Relaxed structures: Fm-3m SrO(100) on I41/a SrMoO4(001)

2 cells of SrO(100) on 1 of SrMoO4(001), with [010] along [100]; the film is strained by +4.7% and +4.7% in the plane and −2.1% along its normal. The learned potential PET-MAD placed the film on the substrate, for up to three pairs of terminations. DFT then relaxed up to 6 Å on each side of the interface, with the rest of the substrate held and the rest of the film rigid, and the same atoms of each slab alone.

The interface (7 Mo, 42 O and 21 Sr atoms), relaxed in r2SCAN+rVV10:
70
Lattice="5.3917 0 0 0 5.3917 0 0 0 50.4" pbc="T T F"
O 4.553 1.185 6.763
O 0.833 4.214 6.76
Mo 5.388 0.002 7.75
Sr 2.691 2.696 7.73
O 1.288 0.849 8.671
O 4.1 4.542 8.67
O 4.12 1.903 9.689
O 1.27 3.488 9.69
Mo 5.391 2.695 10.647
Sr 2.694 0 10.656
O 0.76 1.437 11.636
O 4.63 3.954 11.635
O 3.457 1.424 12.657
O 1.934 3.968 12.657
Sr 0 0 13.637
Mo 2.696 2.696 13.637
O 1.424 1.934 14.617
O 3.968 3.457 14.617
O 3.968 0.761 15.63
O 1.424 4.63 15.63
Mo 2.696 0 16.61
Sr 0 2.696 16.61
O 1.934 1.272 17.59
O 3.457 4.12 17.59
O 4.63 1.272 18.603
O 0.761 4.12 18.603
Mo 0 0 19.584
Sr 2.696 2.696 19.584
O 1.272 0.761 20.564
O 4.12 4.63 20.564
O 4.159 1.932 21.559
O 1.268 3.452 21.608
Sr 2.671 0.002 22.542
Mo 5.377 2.713 22.587
O 4.643 4.044 23.513
O 0.838 1.522 23.599
O 3.6 1.529 24.269
O 1.958 4.096 24.76
Mo 2.855 2.686 25.396
Sr 5.38 0.127 25.629
O 4.266 3.281 26.273
O 1.842 1.641 26.39
O 5.159 0.343 28.297
Sr 2.561 0.333 28.522
Sr 5.324 3.038 28.514
O 2.384 3.309 28.682
O 2.532 0.432 30.991
Sr 5.235 0.367 30.982
Sr 2.555 3.067 31.026
O 5.201 3.053 31
Sr 2.53 0.384 33.517
O 5.226 0.384 33.517
O 2.53 3.08 33.517
Sr 5.226 3.08 33.517
O 2.53 0.384 36.036
Sr 5.226 0.384 36.036
Sr 2.53 3.08 36.036
O 5.226 3.08 36.036
Sr 2.53 0.384 38.555
O 5.226 0.384 38.555
O 2.53 3.08 38.555
Sr 5.226 3.08 38.555
O 2.523 0.379 41.089
Sr 5.229 0.387 41.081
Sr 2.534 3.083 41.081
O 5.219 3.074 41.089
O 5.224 0.37 43.512
O 2.528 3.066 43.512
Sr 2.528 0.383 43.559
Sr 5.224 3.079 43.559

The strained slab of Fm-3m SrO(100) alone (14 O and 14 Sr atoms), relaxed in r2SCAN+rVV10:
28
Lattice="5.3917 0 0 0 5.3917 0 0 0 28.8" pbc="T T F"
Sr 2.489 0.399 6.887
O 5.193 0.381 6.932
O 2.499 3.077 6.932
Sr 5.183 3.095 6.887
O 2.49 0.391 9.34
O 5.189 3.088 9.34
Sr 5.188 0.397 9.365
Sr 2.49 3.093 9.365
Sr 2.492 0.395 11.883
O 5.188 0.395 11.883
O 2.492 3.091 11.883
Sr 5.188 3.091 11.883
O 2.492 0.395 14.403
Sr 5.188 0.395 14.403
Sr 2.492 3.091 14.403
O 5.188 3.091 14.403
Sr 2.492 0.395 16.922
O 5.188 0.395 16.922
O 2.492 3.091 16.922
Sr 5.188 3.091 16.922
Sr 5.191 0.398 19.448
Sr 2.496 3.094 19.448
O 2.485 0.389 19.455
O 5.181 3.085 19.455
Sr 2.49 0.394 21.926
O 5.186 0.381 21.878
O 2.49 3.077 21.878
Sr 5.186 3.09 21.926
